Relaxed structures from a DFT study of CHCHCCHCH adsorbed on Si-terminated HfSi(210) (axes b < c < a)

They can include metastable forms and reference structures, such as a clean host or a free molecule. Learned potentials proposed many of the starting structures, and made any amorphous part.

A slab (C5H4Hf24Si24), relaxed in rev-vdW-DF2 with the first 20 atoms held:
57
Lattice="11.48 0 0 -4.7718 9.3161 0 0 0 22.5" pbc="T T F"
Si 0.788 1.233 6
Si 4.815 4.577 6
Si -1.598 5.891 6
Si 2.429 9.235 6
Hf 9.566 1.217 6.156
Hf 3.223 2.393 6.156
Hf 7.18 5.875 6.156
Hf 0.837 7.051 6.156
Hf 6.514 2.595 6.669
Hf 0.172 3.771 6.669
Hf 4.129 7.253 6.669
Hf -2.214 8.428 6.669
Si 4.923 0.411 6.825
Si 8.95 3.754 6.825
Si 2.537 5.069 6.825
Si 6.564 8.412 6.825
Si 2.329 3.303 8.543
Si 7.395 4.618 8.543
Si -0.057 7.961 8.543
Si 5.009 9.276 8.543
Hf 4.687 4.615 8.739
Hf -1.647 5.766 8.729
Hf 2.302 9.305 8.741
Hf 0.721 1.111 8.785
Hf 4.034 1.338 9.241
Hf 9.167 2.485 9.243
Hf 1.631 5.981 9.2
Si 0.063 3.755 9.335
Hf 6.782 7.13 9.253
Si 4.051 7.193 9.347
Si -2.325 8.423 9.337
Si 6.447 2.543 9.37
Si 2.468 7.915 11.138
Hf 2.224 3.356 11.182
Hf 7.306 4.592 11.21
Si -2.455 6.739 11.25
Hf -0.152 8.018 11.177
Si 4.922 3.313 11.317
Si -0.169 2.091 11.384
Hf 4.899 9.16 11.456
Hf 1.65 0.153 11.613
Hf -0.762 4.771 11.604
Hf 4.348 5.941 11.641
Hf 6.766 1.22 11.686
Si 9.044 2.717 11.972
Si 6.847 7.343 12.002
Si 4.014 1.215 12.075
Si 1.601 5.873 12.056
C 6.317 5.887 13.1
C 7.967 0.267 13.232
C 4.633 7.599 13.239
H 6.897 5.078 13.585
C 5.232 6.462 13.831
H 7.652 1.143 13.867
C 4.009 8.683 13.901
H 4.874 6.045 14.781
H 4.289 8.867 14.949

A slab (C5H4Hf24Si24), relaxed in rev-vdW-DF2 with the first 20 atoms held:
57
Lattice="11.48 0 0 -4.7718 9.3161 0 0 0 22.5" pbc="T T F"
Si 0.788 1.233 6
Si 4.815 4.577 6
Si -1.598 5.891 6
Si 2.429 9.235 6
Hf 9.566 1.217 6.156
Hf 3.223 2.393 6.156
Hf 7.18 5.875 6.156
Hf 0.837 7.051 6.156
Hf 6.514 2.595 6.669
Hf 0.172 3.771 6.669
Hf 4.129 7.253 6.669
Hf -2.214 8.428 6.669
Si 4.923 0.411 6.825
Si 8.95 3.754 6.825
Si 2.537 5.069 6.825
Si 6.564 8.412 6.825
Si 2.329 3.303 8.543
Si 7.395 4.618 8.543
Si -0.057 7.961 8.543
Si 5.009 9.276 8.543
Hf 4.691 4.609 8.729
Hf 0.743 1.095 8.762
Hf -1.633 5.763 8.758
Hf 2.286 9.252 8.764
Hf 9.177 2.484 9.245
Hf 1.634 5.98 9.238
Hf 4.054 1.333 9.279
Si 0.074 3.737 9.339
Si 4.063 7.169 9.335
Hf 6.797 7.15 9.257
Si 6.467 2.513 9.384
Si -2.295 8.416 9.36
Hf 2.235 3.303 11.138
Si 4.959 3.347 11.188
Hf 7.383 4.531 11.185
Si 2.639 7.916 11.243
Hf 5.008 9.181 11.196
Si -2.579 6.734 11.285
Hf -0.181 8.001 11.318
Si -0.154 2.08 11.361
Hf 1.554 0.063 11.629
Hf -0.752 4.776 11.618
Hf 4.431 5.883 11.591
Hf 6.697 1.155 11.719
Si 3.862 1.275 12.15
Si 9.022 2.543 12.055
Si 1.814 5.705 12.059
Si 6.654 7.206 12.089
C 0.33 6.382 13.044
C 1.072 8.785 13.197
C 5.085 1.729 13.537
H -0.244 5.664 13.685
C 0.475 7.642 13.724
C 5.881 0.686 13.976
H 5.072 2.692 14.055
H -0.05 7.749 14.682
H 6.51 0.75 14.873

A slab (C5H4Hf24Si24), relaxed in rev-vdW-DF2 with the first 20 atoms held:
57
Lattice="11.48 0 0 -4.7718 9.3161 0 0 0 22.5" pbc="T T F"
Si 0.788 1.233 6
Si 4.815 4.577 6
Si -1.598 5.891 6
Si 2.429 9.235 6
Hf 9.566 1.217 6.156
Hf 3.223 2.393 6.156
Hf 7.18 5.875 6.156
Hf 0.837 7.051 6.156
Hf 6.514 2.595 6.669
Hf 0.172 3.771 6.669
Hf 4.129 7.253 6.669
Hf -2.214 8.428 6.669
Si 4.923 0.411 6.825
Si 8.95 3.754 6.825
Si 2.537 5.069 6.825
Si 6.564 8.412 6.825
Si 2.329 3.303 8.543
Si 7.395 4.618 8.543
Si -0.057 7.961 8.543
Si 5.009 9.276 8.543
Hf 4.688 4.596 8.75
Hf 0.727 1.108 8.753
Hf -1.643 5.772 8.752
Hf 2.299 9.259 8.816
Hf 4.031 1.341 9.242
Hf 9.166 2.489 9.244
Hf 6.805 7.142 9.233
Si 0.071 3.755 9.338
Hf 1.648 5.997 9.291
Si 4.089 7.166 9.319
Si -2.31 8.431 9.339
Si 6.453 2.524 9.374
Hf 2.245 3.247 11.15
Hf 7.345 4.578 11.173
Si 4.964 3.308 11.344
Si -2.567 6.758 11.287
Si 2.589 7.852 11.289
Hf -0.173 8.003 11.28
Hf 4.936 9.198 11.274
Si -0.166 2.079 11.362
Hf 1.603 0.097 11.618
Hf -0.735 4.815 11.616
Hf 4.427 5.893 11.601
Hf 6.784 1.25 11.728
Si 9.047 2.732 11.983
Si 3.962 1.243 12.053
Si 1.79 5.614 12.099
Si 6.667 7.235 12.073
C 1.69 8.443 12.941
C 0.284 6.424 13.056
C 8.576 0.402 13.217
C 0.613 7.716 13.555
H -0.42 5.863 13.714
C 2.558 9.298 13.718
H 9.172 0.957 13.958
H 0.158 8.099 14.476
H 7.01 0.218 14.743

A slab (C5H4Hf24Si24), relaxed in rev-vdW-DF2 with the first 20 atoms held:
57
Lattice="11.48 0 0 -4.7718 9.3161 0 0 0 22.5" pbc="T T F"
Si 0.788 1.233 6
Si 4.815 4.577 6
Si -1.598 5.891 6
Si 2.429 9.235 6
Hf 9.566 1.217 6.156
Hf 3.223 2.393 6.156
Hf 7.18 5.875 6.156
Hf 0.837 7.051 6.156
Hf 6.514 2.595 6.669
Hf 0.172 3.771 6.669
Hf 4.129 7.253 6.669
Hf -2.214 8.428 6.669
Si 4.923 0.411 6.825
Si 8.95 3.754 6.825
Si 2.537 5.069 6.825
Si 6.564 8.412 6.825
Si 2.329 3.303 8.543
Si 7.395 4.618 8.543
Si -0.057 7.961 8.543
Si 5.009 9.276 8.543
Hf 0.752 1.101 8.73
Hf 4.664 4.61 8.755
Hf -1.649 5.773 8.751
Hf 2.292 9.283 8.758
Hf 4.023 1.331 9.225
Hf 6.789 7.133 9.249
Si 6.441 2.53 9.345
Hf 9.175 2.51 9.251
Hf 1.641 5.994 9.272
Si 4.063 7.189 9.318
Si -2.312 8.412 9.341
Si 0.079 3.765 9.359
Si -0.167 1.995 11.169
Hf 7.362 4.523 11.189
Hf -0.181 8.057 11.196
Hf 5.013 9.134 11.178
Si 4.945 3.287 11.251
Hf 2.157 3.386 11.348
Si -2.543 6.741 11.334
Si 2.591 8.056 11.292
Hf 1.57 0.056 11.621
Hf 6.676 1.258 11.626
Hf 4.349 5.891 11.578
Hf -0.769 4.756 11.675
Si 3.945 1.213 12.066
Si 9.044 2.387 12.087
Si 1.54 6.1 12.061
Si 6.647 7.174 12.084
C 2.735 5.024 13.111
C 0.648 3.815 13.225
C 9.61 3.551 13.445
C 1.952 4.001 13.734
H 3.666 5.283 13.672
C -0.566 3.811 13.945
H 8.8 3.866 14.113
H 2.332 3.444 14.598
H -0.515 4.28 14.938

A slab (C5H4Hf24Si24), relaxed in rev-vdW-DF2 with the first 20 atoms held:
57
Lattice="11.48 0 0 -4.7718 9.3161 0 0 0 22.5" pbc="T T F"
Si 0.788 1.233 6
Si 4.815 4.577 6
Si -1.598 5.891 6
Si 2.429 9.235 6
Hf 9.566 1.217 6.156
Hf 3.223 2.393 6.156
Hf 7.18 5.875 6.156
Hf 0.837 7.051 6.156
Hf 6.514 2.595 6.669
Hf 0.172 3.771 6.669
Hf 4.129 7.253 6.669
Hf -2.214 8.428 6.669
Si 4.923 0.411 6.825
Si 8.95 3.754 6.825
Si 2.537 5.069 6.825
Si 6.564 8.412 6.825
Si 2.329 3.303 8.543
Si 7.395 4.618 8.543
Si -0.057 7.961 8.543
Si 5.009 9.276 8.543
Hf -1.644 5.773 8.737
Hf 0.726 1.115 8.759
Hf 4.682 4.608 8.755
Hf 2.288 9.297 8.765
Hf 1.639 5.966 9.197
Hf 6.804 7.148 9.232
Hf 4.032 1.331 9.288
Hf 9.151 2.481 9.27
Si 0.055 3.754 9.336
Si 4.071 7.163 9.308
Si 6.442 2.552 9.396
Si -2.314 8.431 9.351
Si 2.531 7.852 11.057
Hf 2.225 3.371 11.172
Hf 7.354 4.593 11.183
Si -2.54 6.736 11.264
Hf -0.15 8.061 11.333
Hf 4.887 9.208 11.284
Si -0.162 2.097 11.362
Si 4.988 3.432 11.376
Hf 1.634 0.119 11.619
Hf -0.768 4.79 11.604
Hf 4.367 5.96 11.627
Hf 6.769 1.224 11.748
Si 3.941 1.416 12.03
Si 9.056 2.73 12.022
Si 1.646 5.86 12.05
Si 6.678 7.251 12.057
C -1.312 9.176 13.127
C 3.554 9.288 13.109
C 1.103 8.99 13.171
C -0.145 8.651 13.744
H -2.258 8.954 13.681
H 9.203 0.199 13.752
C 2.352 9.145 13.823
H -0.218 7.986 14.614
H 2.339 9.308 14.912
